Relaxed structures from a DFT study of CH3C(O)CHC(CH2)O adsorbed on Rh(111) precovered with 15.9 Si per nm²

They can include metastable forms and reference structures, such as a clean host or a free molecule. Learned potentials proposed many of the starting structures, and made any amorphous part.

A slab (Rh100Si25), relaxed in rev-vdW-DF2 with the first 50 atoms held:
125
Lattice="13.4753 0 0 -6.7377 11.67 0 0 0 22.5" pbc="T T F"
Rh 0 1.556 6
Rh 2.695 1.556 6
Rh 5.39 1.556 6
Rh 8.085 1.556 6
Rh 10.78 1.556 6
Rh -1.347 3.89 6
Rh 1.348 3.89 6
Rh 4.043 3.89 6
Rh 6.738 3.89 6
Rh 9.433 3.89 6
Rh -2.695 6.224 6
Rh 0 6.224 6
Rh 2.695 6.224 6
Rh 5.39 6.224 6
Rh 8.085 6.224 6
Rh -4.043 8.558 6
Rh -1.347 8.558 6
Rh 1.348 8.558 6
Rh 4.043 8.558 6
Rh 6.738 8.558 6
Rh -5.39 10.892 6
Rh -2.695 10.892 6
Rh 0 10.892 6
Rh 2.695 10.892 6
Rh 5.39 10.892 6
Rh 1.348 0.778 8.2
Rh 4.043 0.778 8.2
Rh 6.738 0.778 8.2
Rh 9.433 0.778 8.2
Rh 12.128 0.778 8.2
Rh 0 3.112 8.2
Rh 2.695 3.112 8.2
Rh 5.39 3.112 8.2
Rh 8.085 3.112 8.2
Rh 10.78 3.112 8.2
Rh -1.347 5.446 8.2
Rh 1.348 5.446 8.2
Rh 4.043 5.446 8.2
Rh 6.738 5.446 8.2
Rh 9.433 5.446 8.2
Rh -2.695 7.78 8.2
Rh 0 7.78 8.2
Rh 2.695 7.78 8.2
Rh 5.39 7.78 8.2
Rh 8.085 7.78 8.2
Rh -4.043 10.114 8.2
Rh -1.347 10.114 8.2
Rh 1.348 10.114 8.2
Rh 4.043 10.114 8.2
Rh 6.738 10.114 8.2
Rh 2.689 0.004 10.366
Rh 5.384 0.004 10.366
Rh 8.079 0.004 10.366
Rh 10.774 0.004 10.366
Rh 13.469 0.004 10.366
Rh 1.341 2.338 10.366
Rh 4.037 2.338 10.366
Rh 6.732 2.338 10.366
Rh 9.427 2.338 10.366
Rh 12.122 2.338 10.366
Rh -0.006 4.672 10.366
Rh 2.689 4.672 10.366
Rh 5.384 4.672 10.366
Rh 8.079 4.672 10.366
Rh 10.774 4.672 10.366
Rh -1.354 7.006 10.366
Rh 1.341 7.006 10.366
Rh 4.036 7.006 10.366
Rh 6.731 7.006 10.366
Rh 9.427 7.006 10.366
Rh -2.701 9.34 10.366
Rh -0.006 9.34 10.366
Rh 2.689 9.34 10.366
Rh 5.384 9.34 10.366
Rh 8.079 9.34 10.366
Rh -0.006 1.56 12.643
Rh 2.688 1.56 12.643
Rh 5.383 1.56 12.643
Rh 8.078 1.56 12.643
Rh 10.774 1.56 12.644
Rh -1.354 3.894 12.644
Rh 1.341 3.894 12.643
Rh 4.036 3.894 12.643
Rh 6.73 3.894 12.643
Rh 9.426 3.894 12.644
Rh -2.702 6.229 12.643
Rh -0.007 6.228 12.644
Rh 2.688 6.228 12.643
Rh 5.383 6.228 12.643
Rh 8.078 6.229 12.643
Rh -4.05 8.562 12.643
Rh -1.355 8.562 12.643
Rh 1.341 8.562 12.643
Rh 4.036 8.562 12.643
Rh 6.731 8.562 12.643
Rh -5.397 10.896 12.643
Rh -2.702 10.896 12.643
Rh -0.007 10.896 12.643
Rh 2.688 10.896 12.644
Rh 5.383 10.896 12.643
Si 2.689 0.004 14.575
Si 5.384 0.004 14.575
Si 8.078 0.003 14.574
Si 10.775 0.001 14.574
Si 13.47 0.003 14.574
Si 1.343 2.338 14.574
Si 4.036 2.338 14.575
Si 6.731 2.338 14.574
Si 9.427 2.337 14.573
Si 12.124 2.337 14.574
Si -0.004 4.673 14.574
Si 2.69 4.672 14.575
Si 5.383 4.673 14.575
Si 8.078 4.673 14.574
Si 10.775 4.672 14.573
Si -1.353 7.007 14.574
Si 1.342 7.006 14.575
Si 4.036 7.006 14.575
Si 6.73 7.007 14.575
Si 9.426 7.006 14.574
Si -2.702 9.34 14.575
Si -0.006 9.34 14.574
Si 2.689 9.338 14.575
Si 5.384 9.339 14.575
Si 8.079 9.34 14.575

A slab (Rh100Si25), relaxed in rev-vdW-DF2 with the first 50 atoms held:
125
Lattice="13.4753 0 0 -6.7377 11.67 0 0 0 22.5" pbc="T T F"
Rh 0 1.556 6
Rh 2.695 1.556 6
Rh 5.39 1.556 6
Rh 8.085 1.556 6
Rh 10.78 1.556 6
Rh -1.347 3.89 6
Rh 1.348 3.89 6
Rh 4.043 3.89 6
Rh 6.738 3.89 6
Rh 9.433 3.89 6
Rh -2.695 6.224 6
Rh 0 6.224 6
Rh 2.695 6.224 6
Rh 5.39 6.224 6
Rh 8.085 6.224 6
Rh -4.043 8.558 6
Rh -1.347 8.558 6
Rh 1.348 8.558 6
Rh 4.043 8.558 6
Rh 6.738 8.558 6
Rh -5.39 10.892 6
Rh -2.695 10.892 6
Rh 0 10.892 6
Rh 2.695 10.892 6
Rh 5.39 10.892 6
Rh 1.348 0.778 8.2
Rh 4.043 0.778 8.2
Rh 6.738 0.778 8.2
Rh 9.433 0.778 8.2
Rh 12.128 0.778 8.2
Rh 0 3.112 8.2
Rh 2.695 3.112 8.2
Rh 5.39 3.112 8.2
Rh 8.085 3.112 8.2
Rh 10.78 3.112 8.2
Rh -1.347 5.446 8.2
Rh 1.348 5.446 8.2
Rh 4.043 5.446 8.2
Rh 6.738 5.446 8.2
Rh 9.433 5.446 8.2
Rh -2.695 7.78 8.2
Rh 0 7.78 8.2
Rh 2.695 7.78 8.2
Rh 5.39 7.78 8.2
Rh 8.085 7.78 8.2
Rh -4.043 10.114 8.2
Rh -1.347 10.114 8.2
Rh 1.348 10.114 8.2
Rh 4.043 10.114 8.2
Rh 6.738 10.114 8.2
Rh -4.048 7.009 10.347
Rh 0 0.005 10.377
Rh 2.694 0.001 10.375
Rh 5.379 0.002 10.378
Rh 8.078 0.003 10.367
Rh 10.776 0.001 10.365
Rh -1.352 2.339 10.375
Rh 1.342 2.337 10.373
Rh 4.037 2.334 10.368
Rh 6.731 2.339 10.377
Rh 9.43 2.331 10.357
Rh -2.694 4.67 10.356
Rh -0.003 4.674 10.377
Rh 2.687 4.671 10.368
Rh 5.385 4.67 10.368
Rh 8.075 4.672 10.36
Rh -1.351 7.002 10.363
Rh 1.34 7 10.374
Rh 4.037 7.002 10.374
Rh 6.731 7 10.356
Rh -5.389 9.343 10.36
Rh -2.7 9.347 10.366
Rh -0.004 9.341 10.356
Rh 2.69 9.34 10.36
Rh 5.382 9.342 10.357
Rh 8.083 1.561 12.637
Rh 1.336 3.899 12.648
Rh 4.035 3.906 12.629
Rh 9.427 3.882 12.601
Rh -2.734 6.238 12.565
Rh 8.108 6.24 12.582
Rh -4.049 8.521 12.607
Rh -1.345 8.565 12.62
Rh 1.353 8.556 12.621
Rh 4.04 8.563 12.643
Rh 6.722 8.556 12.594
Rh 0.003 10.883 12.648
Rh 2.693 10.896 12.637
Rh 5.382 10.89 12.646
Rh -0.01 1.558 12.66
Rh 2.69 1.565 12.653
Rh 5.39 1.574 12.666
Rh 10.775 1.555 12.653
Rh -1.36 3.902 12.689
Rh 6.742 3.909 12.688
Rh -0.022 6.233 12.707
Rh 2.689 6.235 12.662
Rh 5.389 6.231 12.675
Rh -5.401 10.873 12.678
Rh -2.703 10.886 12.72
Si 2.568 0.068 14.533
Si 5.513 0.07 14.518
Si 8.161 4.795 14.529
Si 10.691 4.772 14.521
Si -1.532 6.968 14.536
Si 6.839 6.97 14.526
Si -2.765 9.123 14.505
Si 8.082 9.168 14.515
Si 0.069 9.271 14.545
Si 8.106 0.007 14.577
Si 9.439 2.341 14.573
Si 1.324 2.351 14.59
Si 4.033 2.426 14.561
Si 6.802 2.389 14.605
Si 12.095 2.364 14.602
Si 0.013 4.672 14.611
Si 2.675 4.686 14.582
Si 5.368 4.677 14.595
Si 1.34 6.995 14.601
Si 4.067 7.028 14.601
Si 5.397 9.331 14.573
Si 2.713 9.357 14.572
Si 4.036 11.651 14.586
Si 6.715 11.657 14.591
Si -2.684 10.852 16.23

A slab (Rh100Si25), relaxed in rev-vdW-DF2 with the first 50 atoms held:
125
Lattice="13.4753 0 0 -6.7377 11.67 0 0 0 22.5" pbc="T T F"
Rh 0 1.556 6
Rh 2.695 1.556 6
Rh 5.39 1.556 6
Rh 8.085 1.556 6
Rh 10.78 1.556 6
Rh -1.347 3.89 6
Rh 1.348 3.89 6
Rh 4.043 3.89 6
Rh 6.738 3.89 6
Rh 9.433 3.89 6
Rh -2.695 6.224 6
Rh 0 6.224 6
Rh 2.695 6.224 6
Rh 5.39 6.224 6
Rh 8.085 6.224 6
Rh -4.043 8.558 6
Rh -1.347 8.558 6
Rh 1.348 8.558 6
Rh 4.043 8.558 6
Rh 6.738 8.558 6
Rh -5.39 10.892 6
Rh -2.695 10.892 6
Rh 0 10.892 6
Rh 2.695 10.892 6
Rh 5.39 10.892 6
Rh 1.348 0.778 8.2
Rh 4.043 0.778 8.2
Rh 6.738 0.778 8.2
Rh 9.433 0.778 8.2
Rh 12.128 0.778 8.2
Rh 0 3.112 8.2
Rh 2.695 3.112 8.2
Rh 5.39 3.112 8.2
Rh 8.085 3.112 8.2
Rh 10.78 3.112 8.2
Rh -1.347 5.446 8.2
Rh 1.348 5.446 8.2
Rh 4.043 5.446 8.2
Rh 6.738 5.446 8.2
Rh 9.433 5.446 8.2
Rh -2.695 7.78 8.2
Rh 0 7.78 8.2
Rh 2.695 7.78 8.2
Rh 5.39 7.78 8.2
Rh 8.085 7.78 8.2
Rh -4.043 10.114 8.2
Rh -1.347 10.114 8.2
Rh 1.348 10.114 8.2
Rh 4.043 10.114 8.2
Rh 6.738 10.114 8.2
Rh 2.689 0.003 10.369
Rh 5.385 0.003 10.369
Rh 8.079 0.003 10.369
Rh 10.775 0.003 10.369
Rh 13.47 0.003 10.369
Rh 1.342 2.337 10.369
Rh 4.037 2.337 10.369
Rh 6.732 2.337 10.369
Rh 9.427 2.337 10.369
Rh 12.122 2.337 10.369
Rh -0.006 4.671 10.369
Rh 2.689 4.671 10.369
Rh 5.384 4.671 10.369
Rh 8.079 4.671 10.369
Rh 10.775 4.671 10.369
Rh -1.353 7.005 10.369
Rh 1.342 7.005 10.369
Rh 4.037 7.005 10.369
Rh 6.732 7.005 10.369
Rh 9.427 7.005 10.369
Rh -2.701 9.339 10.369
Rh -0.006 9.339 10.369
Rh 2.69 9.339 10.369
Rh 5.385 9.339 10.369
Rh 8.08 9.339 10.369
Rh -0.005 1.559 12.65
Rh 2.69 1.559 12.65
Rh 5.385 1.559 12.65
Rh 8.08 1.559 12.65
Rh 10.775 1.559 12.65
Rh -1.353 3.893 12.65
Rh 1.342 3.893 12.65
Rh 4.037 3.893 12.65
Rh 6.732 3.893 12.65
Rh 9.427 3.893 12.65
Rh -2.7 6.227 12.65
Rh -0.005 6.227 12.65
Rh 2.69 6.227 12.65
Rh 5.385 6.227 12.65
Rh 8.08 6.227 12.65
Rh -4.048 8.561 12.65
Rh -1.353 8.561 12.65
Rh 1.342 8.561 12.65
Rh 4.037 8.561 12.65
Rh 6.732 8.561 12.65
Rh -5.396 10.895 12.65
Rh -2.7 10.895 12.65
Rh -0.005 10.895 12.65
Rh 2.69 10.895 12.65
Rh 5.385 10.895 12.65
Si 1.341 0.782 14.588
Si 4.037 0.782 14.588
Si 6.731 0.782 14.588
Si 9.427 0.782 14.588
Si 12.122 0.782 14.588
Si -0.009 3.117 14.588
Si 2.686 3.115 14.588
Si 5.382 3.117 14.588
Si 8.076 3.116 14.588
Si 10.772 3.116 14.588
Si 4.036 5.45 14.588
Si 9.426 5.449 14.588
Si -1.354 5.451 14.588
Si 1.341 5.45 14.588
Si 6.731 5.451 14.588
Si -2.703 7.784 14.588
Si -0.007 7.784 14.588
Si 2.688 7.785 14.588
Si 5.382 7.784 14.588
Si 8.079 7.784 14.588
Si -4.051 10.119 14.588
Si -1.356 10.118 14.588
Si 1.339 10.118 14.588
Si 4.034 10.119 14.588
Si 6.73 10.117 14.588

A slab (Rh100Si25), relaxed in rev-vdW-DF2 with the first 50 atoms held:
125
Lattice="13.4753 0 0 -6.7377 11.67 0 0 0 22.5" pbc="T T F"
Rh 0 1.556 6
Rh 2.695 1.556 6
Rh 5.39 1.556 6
Rh 8.085 1.556 6
Rh 10.78 1.556 6
Rh -1.347 3.89 6
Rh 1.348 3.89 6
Rh 4.043 3.89 6
Rh 6.738 3.89 6
Rh 9.433 3.89 6
Rh -2.695 6.224 6
Rh 0 6.224 6
Rh 2.695 6.224 6
Rh 5.39 6.224 6
Rh 8.085 6.224 6
Rh -4.043 8.558 6
Rh -1.347 8.558 6
Rh 1.348 8.558 6
Rh 4.043 8.558 6
Rh 6.738 8.558 6
Rh -5.39 10.892 6
Rh -2.695 10.892 6
Rh 0 10.892 6
Rh 2.695 10.892 6
Rh 5.39 10.892 6
Rh 1.348 0.778 8.2
Rh 4.043 0.778 8.2
Rh 6.738 0.778 8.2
Rh 9.433 0.778 8.2
Rh 12.128 0.778 8.2
Rh 0 3.112 8.2
Rh 2.695 3.112 8.2
Rh 5.39 3.112 8.2
Rh 8.085 3.112 8.2
Rh 10.78 3.112 8.2
Rh -1.347 5.446 8.2
Rh 1.348 5.446 8.2
Rh 4.043 5.446 8.2
Rh 6.738 5.446 8.2
Rh 9.433 5.446 8.2
Rh -2.695 7.78 8.2
Rh 0 7.78 8.2
Rh 2.695 7.78 8.2
Rh 5.39 7.78 8.2
Rh 8.085 7.78 8.2
Rh -4.043 10.114 8.2
Rh -1.347 10.114 8.2
Rh 1.348 10.114 8.2
Rh 4.043 10.114 8.2
Rh 6.738 10.114 8.2
Rh 10.772 0.001 10.342
Rh 2.69 0 10.372
Rh 5.386 0 10.379
Rh 8.077 -0.001 10.363
Rh 1.346 2.341 10.356
Rh 4.039 2.337 10.362
Rh 6.729 2.343 10.361
Rh 9.429 2.342 10.358
Rh 12.122 2.342 10.354
Rh -0.008 4.67 10.379
Rh 2.691 4.671 10.366
Rh 5.388 4.67 10.367
Rh 8.081 4.671 10.38
Rh 10.775 4.671 10.375
Rh -1.351 7.005 10.372
Rh 1.338 7.008 10.377
Rh 4.037 7 10.361
Rh 6.734 7.004 10.374
Rh 9.426 7.002 10.374
Rh -2.703 9.342 10.373
Rh -0.005 9.336 10.371
Rh 2.688 9.342 10.365
Rh 5.388 9.339 10.357
Rh 8.081 9.337 10.366
Rh 6.734 11.667 10.357
Rh 10.787 1.519 12.565
Rh 0.001 1.558 12.597
Rh 2.674 1.555 12.627
Rh 8.081 1.56 12.606
Rh 4.029 3.884 12.641
Rh -2.701 6.223 12.635
Rh 2.689 6.227 12.637
Rh -4.046 8.561 12.639
Rh -1.354 8.563 12.648
Rh 4.033 8.558 12.608
Rh 2.72 10.917 12.605
Rh 5.353 10.915 12.584
Rh 5.372 1.555 12.652
Rh -1.355 3.878 12.69
Rh 1.338 3.892 12.653
Rh 6.732 3.892 12.668
Rh 9.437 3.872 12.692
Rh -0.002 6.222 12.682
Rh 5.383 6.242 12.653
Rh 8.067 6.242 12.683
Rh 1.353 8.573 12.695
Rh 6.722 8.585 12.656
Rh -5.409 10.897 12.672
Rh -2.705 10.9 12.679
Rh 0.002 10.895 12.664
Si 8.18 0.006 14.539
Si 6.737 2.224 14.497
Si 9.563 2.165 14.507
Si 12.089 2.194 14.526
Si 5.292 4.719 14.504
Si 8.17 4.709 14.522
Si 2.768 9.47 14.544
Si 5.293 9.467 14.529
Si 6.61 11.662 14.531
Si 2.63 0.002 14.602
Si 1.306 2.338 14.574
Si 3.947 2.285 14.558
Si -0.018 4.622 14.613
Si -2.683 4.699 14.594
Si 2.692 4.676 14.581
Si -4.024 7.008 14.587
Si -1.357 7.014 14.582
Si 1.365 7.022 14.599
Si 4.011 7.019 14.577
Si 6.682 7.156 14.597
Si -5.351 9.332 14.582
Si -2.708 9.348 14.592
Si -0.019 9.324 14.591
Si -1.304 11.651 14.605
Si 6.724 3.877 16.284

A slab (C5H6O2Rh100Si25), relaxed in rev-vdW-DF2 with the first 50 atoms held:
138
Lattice="13.4753 0 0 -6.7377 11.67 0 0 0 25" pbc="T T F"
Rh 0 1.556 6
Rh 2.695 1.556 6
Rh 5.39 1.556 6
Rh 8.085 1.556 6
Rh 10.78 1.556 6
Rh -1.347 3.89 6
Rh 1.348 3.89 6
Rh 4.043 3.89 6
Rh 6.738 3.89 6
Rh 9.433 3.89 6
Rh -2.695 6.224 6
Rh 0 6.224 6
Rh 2.695 6.224 6
Rh 5.39 6.224 6
Rh 8.085 6.224 6
Rh -4.043 8.558 6
Rh -1.347 8.558 6
Rh 1.348 8.558 6
Rh 4.043 8.558 6
Rh 6.738 8.558 6
Rh -5.39 10.892 6
Rh -2.695 10.892 6
Rh 0 10.892 6
Rh 2.695 10.892 6
Rh 5.39 10.892 6
Rh 1.348 0.778 8.2
Rh 4.043 0.778 8.2
Rh 6.738 0.778 8.2
Rh 9.433 0.778 8.2
Rh 12.128 0.778 8.2
Rh 0 3.112 8.2
Rh 2.695 3.112 8.2
Rh 5.39 3.112 8.2
Rh 8.085 3.112 8.2
Rh 10.78 3.112 8.2
Rh -1.347 5.446 8.2
Rh 1.348 5.446 8.2
Rh 4.043 5.446 8.2
Rh 6.738 5.446 8.2
Rh 9.433 5.446 8.2
Rh -2.695 7.78 8.2
Rh 0 7.78 8.2
Rh 2.695 7.78 8.2
Rh 5.39 7.78 8.2
Rh 8.085 7.78 8.2
Rh -4.043 10.114 8.2
Rh -1.347 10.114 8.2
Rh 1.348 10.114 8.2
Rh 4.043 10.114 8.2
Rh 6.738 10.114 8.2
Rh -1.345 2.333 10.343
Rh 4.03 2.327 10.339
Rh 5.385 4.677 10.331
Rh 2.69 0.001 10.364
Rh 8.075 0.003 10.36
Rh 13.468 0.005 10.368
Rh 6.73 2.337 10.361
Rh 9.425 2.34 10.361
Rh 1.341 2.352 10.393
Rh 0.012 4.666 10.387
Rh 2.675 4.671 10.399
Rh 8.081 4.671 10.363
Rh 10.773 4.676 10.351
Rh -1.341 7 10.378
Rh 1.353 6.99 10.39
Rh 4.024 7.002 10.385
Rh 6.734 7.01 10.357
Rh 9.424 7.007 10.363
Rh -5.391 9.341 10.363
Rh -2.701 9.34 10.365
Rh 0.001 9.33 10.373
Rh 2.689 9.33 10.368
Rh 5.38 9.334 10.376
Rh -1.349 11.668 10.368
Rh 4.041 11.667 10.352
Rh 4.075 3.863 12.515
Rh 5.39 1.548 12.644
Rh -0.009 1.552 12.648
Rh 2.691 1.558 12.626
Rh 8.072 1.569 12.635
Rh 10.759 1.556 12.613
Rh -1.39 3.871 12.555
Rh 6.737 3.895 12.639
Rh -2.712 6.235 12.612
Rh 5.41 6.219 12.594
Rh -1.351 8.57 12.63
Rh 6.743 8.563 12.628
Rh -5.392 10.898 12.64
Rh 2.683 10.924 12.595
Rh 9.422 3.9 12.652
Rh -0.012 6.208 12.724
Rh 8.08 6.227 12.667
Rh -4.043 8.562 12.66
Rh 1.356 8.565 12.682
Rh 4.035 8.582 12.703
Rh -2.697 10.897 12.658
Rh -0.003 10.891 12.659
Rh 5.386 10.896 12.657
Rh 2.728 6.21 12.819
Rh 1.316 3.87 12.993
Si 12.01 2.265 14.525
Si 3.008 4.525 14.493
Si -0.393 4.674 14.516
Si 4.24 7.05 14.509
Si 1.265 7.066 14.524
Si 10.783 0.021 14.571
Si 8.034 0.071 14.586
Si 1.368 2.124 14.621
Si 4.101 2.254 14.551
Si 6.728 2.353 14.592
Si 9.397 2.36 14.586
Si 5.499 4.68 14.562
Si 8.063 4.662 14.616
Si 10.644 4.762 14.594
Si 6.773 7.043 14.599
Si 9.419 7.016 14.59
Si -1.417 7.088 14.574
Si -0.017 9.327 14.604
Si -5.382 9.351 14.578
Si -2.695 9.353 14.596
Si 5.432 9.355 14.586
Si 2.673 9.571 14.562
Si -4.041 11.631 14.584
Si -1.333 11.645 14.61
Si 6.733 11.647 14.589
O 3.531 7.118 16.043
O 0.084 4.694 16.176
C 2.206 6.564 16.233
C 2.409 5.041 16.348
C 1.273 4.175 16.527
C 1.346 2.748 16.623
H 0.436 2.274 17.009
H 3.274 4.802 16.987
H 2.265 2.341 17.061
H 1.568 8.284 17.372
C 1.609 7.191 17.481
H 0.591 6.814 17.648
H 2.235 6.948 18.355

A slab (C5H6O2Rh100Si25), relaxed in rev-vdW-DF2 with the first 50 atoms held:
138
Lattice="13.4753 0 0 -6.7377 11.67 0 0 0 25" pbc="T T F"
Rh 0 1.556 6
Rh 2.695 1.556 6
Rh 5.39 1.556 6
Rh 8.085 1.556 6
Rh 10.78 1.556 6
Rh -1.347 3.89 6
Rh 1.348 3.89 6
Rh 4.043 3.89 6
Rh 6.738 3.89 6
Rh 9.433 3.89 6
Rh -2.695 6.224 6
Rh 0 6.224 6
Rh 2.695 6.224 6
Rh 5.39 6.224 6
Rh 8.085 6.224 6
Rh -4.043 8.558 6
Rh -1.347 8.558 6
Rh 1.348 8.558 6
Rh 4.043 8.558 6
Rh 6.738 8.558 6
Rh -5.39 10.892 6
Rh -2.695 10.892 6
Rh 0 10.892 6
Rh 2.695 10.892 6
Rh 5.39 10.892 6
Rh 1.348 0.778 8.2
Rh 4.043 0.778 8.2
Rh 6.738 0.778 8.2
Rh 9.433 0.778 8.2
Rh 12.128 0.778 8.2
Rh 0 3.112 8.2
Rh 2.695 3.112 8.2
Rh 5.39 3.112 8.2
Rh 8.085 3.112 8.2
Rh 10.78 3.112 8.2
Rh -1.347 5.446 8.2
Rh 1.348 5.446 8.2
Rh 4.043 5.446 8.2
Rh 6.738 5.446 8.2
Rh 9.433 5.446 8.2
Rh -2.695 7.78 8.2
Rh 0 7.78 8.2
Rh 2.695 7.78 8.2
Rh 5.39 7.78 8.2
Rh 8.085 7.78 8.2
Rh -4.043 10.114 8.2
Rh -1.347 10.114 8.2
Rh 1.348 10.114 8.2
Rh 4.043 10.114 8.2
Rh 6.738 10.114 8.2
Rh 6.737 2.337 10.346
Rh -0.012 4.671 10.345
Rh -0.001 0.003 10.371
Rh 2.684 0.004 10.359
Rh 5.388 0.002 10.352
Rh 1.339 2.336 10.365
Rh 4.036 2.339 10.366
Rh 12.118 2.336 10.35
Rh 9.427 2.35 10.381
Rh 2.689 4.672 10.363
Rh 5.385 4.675 10.354
Rh 8.091 4.675 10.387
Rh 10.765 4.678 10.4
Rh -1.366 7.001 10.386
Rh 1.342 7.007 10.355
Rh 4.032 7.006 10.359
Rh 6.745 7 10.381
Rh 9.437 6.992 10.399
Rh -2.701 9.331 10.363
Rh -0.01 9.332 10.37
Rh 2.696 9.341 10.36
Rh 5.386 9.339 10.363
Rh 8.086 9.331 10.37
Rh 1.34 11.667 10.354
Rh 4.039 11.666 10.357
Rh 8.075 1.533 12.594
Rh 10.78 1.542 12.597
Rh 2.686 1.57 12.643
Rh 5.379 1.563 12.64
Rh -1.331 3.868 12.589
Rh 1.35 3.891 12.637
Rh 4.033 3.901 12.65
Rh 6.701 3.87 12.586
Rh 0.02 6.216 12.594
Rh 5.373 6.236 12.606
Rh 1.353 8.562 12.616
Rh 6.733 8.566 12.622
Rh -2.704 10.929 12.588
Rh -0.006 10.898 12.641
Rh 2.692 10.888 12.648
Rh -0.006 1.552 12.662
Rh 2.689 6.228 12.659
Rh -4.036 8.576 12.667
Rh -1.355 8.586 12.687
Rh 4.041 8.559 12.654
Rh -5.393 10.895 12.659
Rh 5.391 10.894 12.652
Rh 9.41 3.876 12.844
Rh -2.665 6.218 12.838
Rh 8.072 6.21 12.786
Si 9.43 2.159 14.547
Si -2.526 4.498 14.528
Si 7.825 4.573 14.514
Si -4.112 7.129 14.537
Si -1.135 7.067 14.488
Si -2.703 9.575 14.547
Si 5.391 0.037 14.576
Si 2.656 0.065 14.583
Si 6.726 2.223 14.557
Si 12.106 2.233 14.579
Si 1.339 2.341 14.596
Si 4.034 2.367 14.596
Si 0.088 4.637 14.55
Si 2.677 4.68 14.608
Si 5.294 4.734 14.569
Si 1.383 7.047 14.591
Si 4.031 7.001 14.587
Si 6.654 7.088 14.58
Si 2.71 9.331 14.58
Si 8.046 9.34 14.594
Si 0.051 9.369 14.563
Si 5.383 9.355 14.585
Si 1.336 11.635 14.584
Si 4.047 11.631 14.582
Si -6.718 11.659 14.608
O -1.815 7.151 16.024
O 8.124 4.751 16.158
C -3.155 6.643 16.224
C 10.482 5.107 16.323
C 9.281 4.397 16.821
H -2.127 4.901 16.973
H -3.715 8.378 17.379
C -3.722 7.282 17.477
H 8.72 6.95 17.646
C 9.239 3.502 17.817
H 8.304 3.012 18.083
H -3.109 7.002 18.348
H 10.144 3.251 18.369

A slab (C5H6O2Rh100Si25), relaxed in rev-vdW-DF2 with the first 50 atoms held:
138
Lattice="13.4753 0 0 -6.7377 11.67 0 0 0 25" pbc="T T F"
Rh 0 1.556 6
Rh 2.695 1.556 6
Rh 5.39 1.556 6
Rh 8.085 1.556 6
Rh 10.78 1.556 6
Rh -1.347 3.89 6
Rh 1.348 3.89 6
Rh 4.043 3.89 6
Rh 6.738 3.89 6
Rh 9.433 3.89 6
Rh -2.695 6.224 6
Rh 0 6.224 6
Rh 2.695 6.224 6
Rh 5.39 6.224 6
Rh 8.085 6.224 6
Rh -4.043 8.558 6
Rh -1.347 8.558 6
Rh 1.348 8.558 6
Rh 4.043 8.558 6
Rh 6.738 8.558 6
Rh -5.39 10.892 6
Rh -2.695 10.892 6
Rh 0 10.892 6
Rh 2.695 10.892 6
Rh 5.39 10.892 6
Rh 1.348 0.778 8.2
Rh 4.043 0.778 8.2
Rh 6.738 0.778 8.2
Rh 9.433 0.778 8.2
Rh 12.128 0.778 8.2
Rh 0 3.112 8.2
Rh 2.695 3.112 8.2
Rh 5.39 3.112 8.2
Rh 8.085 3.112 8.2
Rh 10.78 3.112 8.2
Rh -1.347 5.446 8.2
Rh 1.348 5.446 8.2
Rh 4.043 5.446 8.2
Rh 6.738 5.446 8.2
Rh 9.433 5.446 8.2
Rh -2.695 7.78 8.2
Rh 0 7.78 8.2
Rh 2.695 7.78 8.2
Rh 5.39 7.78 8.2
Rh 8.085 7.78 8.2
Rh -4.043 10.114 8.2
Rh -1.347 10.114 8.2
Rh 1.348 10.114 8.2
Rh 4.043 10.114 8.2
Rh 6.738 10.114 8.2
Rh 1.336 2.333 10.344
Rh 4.045 2.333 10.343
Rh 2.692 9.345 10.344
Rh 5.385 9.341 10.35
Rh 10.777 0.007 10.351
Rh 6.732 2.334 10.351
Rh 9.432 2.34 10.358
Rh 12.121 2.34 10.357
Rh -0.003 4.666 10.355
Rh 2.692 4.671 10.37
Rh 5.383 4.673 10.364
Rh 8.077 4.669 10.362
Rh 10.773 4.673 10.357
Rh -4.049 7.019 10.378
Rh -1.353 7.017 10.368
Rh 1.343 7.001 10.353
Rh 4.036 7.003 10.37
Rh 6.733 7.003 10.355
Rh -0.011 9.348 10.373
Rh -5.391 9.352 10.388
Rh -2.706 9.353 10.405
Rh -6.73 11.666 10.383
Rh -4.047 11.66 10.4
Rh -1.36 11.657 10.401
Rh 1.332 11.668 10.376
Rh 2.695 1.594 12.53
Rh -0.014 1.569 12.614
Rh 5.4 1.554 12.604
Rh 8.085 1.569 12.603
Rh 10.773 1.566 12.632
Rh -1.35 3.9 12.637
Rh 6.722 3.885 12.646
Rh -2.697 6.218 12.608
Rh 0.013 6.212 12.607
Rh 5.381 6.225 12.647
Rh 8.073 6.206 12.635
Rh 1.391 8.54 12.573
Rh 6.695 8.556 12.582
Rh 2.708 10.902 12.611
Rh 5.38 10.908 12.611
Rh 1.348 3.888 12.657
Rh 4.045 3.885 12.661
Rh 9.423 3.898 12.651
Rh 2.697 6.216 12.684
Rh -4.115 8.549 12.73
Rh -1.295 8.547 12.686
Rh 4.038 8.561 12.651
Rh 0.019 10.876 12.794
Rh -5.402 10.908 12.925
Rh -2.718 10.907 12.896
Si -2.687 9.062 14.44
Si 8.169 0.113 14.549
Si 2.687 0.398 14.535
Si -1.325 6.884 14.549
Si 0.217 9.165 14.519
Si 10.752 0.018 14.572
Si 5.454 0.094 14.585
Si 13.316 0.088 14.596
Si 6.775 2.332 14.575
Si 1.228 2.415 14.586
Si 4.173 2.402 14.594
Si 9.456 2.367 14.576
Si 12.09 2.374 14.572
Si 2.716 4.631 14.611
Si 8.035 4.637 14.59
Si -0.003 4.673 14.586
Si 5.383 4.681 14.612
Si 10.784 4.65 14.579
Si 1.34 6.906 14.616
Si 9.44 6.856 14.564
Si 4.047 7.015 14.618
Si 6.723 6.95 14.57
Si 7.843 9.185 14.605
Si 2.771 9.375 14.576
Si 5.333 9.384 14.564
O -0.198 9.703 16.065
O -4.031 11.583 16.198
C -2.543 9.723 16.288
C -1.296 10.623 16.252
C -3.868 10.285 16.476
C -5.051 9.491 16.589
H -2.361 8.832 16.909
H 8.557 8.489 17.007
H 7.558 10.028 16.993
H 6.619 0.289 17.471
C -1.063 11.4 17.535
H 4.854 0.441 17.704
H -1.004 10.706 18.388
